Relaxed point defects in SrCu5P3 (Cmcm)

Each is one defect in a periodic cell, named by the atoms that it adds and removes. Nearby atoms may have rearranged, and its site needn't be the most stable one. Unless it was free, the lattice is the bulk crystal's, which may come from another functional.

One Cu vacancy (Cu49P30Sr10), relaxed in r2SCAN:
89
Lattice="-9.4933 -6.0612 0 18.9867 0 0 0 0 11.7914" pbc="T T T"
Cu 3.792 0 0
Cu 7.624 0 0
Cu 11.362 0 0
Cu 15.194 0 0
P -3.802 -4.622 0.539
P 0 -4.552 0.522
P 3.802 -4.622 0.539
P 7.596 -4.606 0.524
P 11.391 -4.606 0.524
Cu 3.785 -2.343 0.73
Cu 15.202 -2.343 0.73
Cu 0 -2.156 0.669
Cu 7.551 -2.328 0.773
Cu 11.435 -2.328 0.773
Cu 5.698 -0.651 1.72
Cu 9.493 -0.655 1.71
Cu 13.288 -0.651 1.72
Cu 1.892 -0.617 1.691
Cu 17.095 -0.617 1.691
Sr -5.698 -4.08 2.939
Sr -1.891 -4.063 2.93
Sr 1.891 -4.063 2.93
Sr 5.698 -4.08 2.939
Sr 9.493 -4.092 2.917
P 3.79 -1.45 2.933
P 15.197 -1.45 2.933
P 0 -1.4 2.895
P 7.594 -1.446 2.952
P 11.392 -1.446 2.952
Cu 1.902 -0.651 4.163
Cu 5.69 -0.66 4.178
Cu 9.493 -0.651 4.174
Cu 13.297 -0.66 4.178
Cu 17.085 -0.651 4.163
Cu 0 -2.32 5.087
Cu 3.801 -2.334 5.127
Cu 7.598 -2.335 5.137
Cu 11.388 -2.335 5.137
Cu 15.186 -2.334 5.127
P 0 -4.599 5.349
P -3.797 -4.61 5.352
P 3.797 -4.61 5.352
P 7.599 -4.61 5.364
P 11.388 -4.61 5.364
Cu 0 0 5.896
Cu 3.792 0 5.896
Cu 7.597 0 5.896
Cu 11.39 0 5.896
Cu 15.194 0 5.896
P -1.895 -1.451 6.427
P 1.895 -1.451 6.427
P 5.696 -1.451 6.439
P 9.493 -1.462 6.442
P 13.29 -1.451 6.439
Cu -5.693 -3.727 6.665
Cu -1.895 -3.726 6.655
Cu 1.895 -3.726 6.655
Cu 5.693 -3.727 6.665
Cu 9.493 -3.741 6.705
Cu -7.592 -5.41 7.629
Cu -3.803 -5.401 7.614
Cu 0 -5.41 7.617
Cu 3.803 -5.401 7.614
Cu 7.592 -5.41 7.629
P -1.899 -4.615 8.84
P 1.899 -4.615 8.84
P 9.493 -4.661 8.896
P -5.704 -4.611 8.859
P 5.704 -4.611 8.859
Sr 0 -1.969 8.875
Sr 3.795 -1.982 8.852
Sr 7.602 -1.998 8.862
Sr 11.384 -1.998 8.862
Sr 15.192 -1.982 8.852
Cu -7.601 -5.444 10.101
Cu -3.795 -5.41 10.071
Cu 0 -5.406 10.081
Cu 3.795 -5.41 10.071
Cu 7.601 -5.444 10.101
Cu -1.942 -3.733 11.018
Cu 1.942 -3.733 11.018
Cu 9.493 -3.905 11.122
Cu -5.709 -3.718 11.061
Cu 5.709 -3.718 11.061
P -1.898 -1.455 11.267
P 1.898 -1.455 11.267
P 9.493 -1.51 11.27
P 5.691 -1.439 11.253
P 13.296 -1.439 11.253
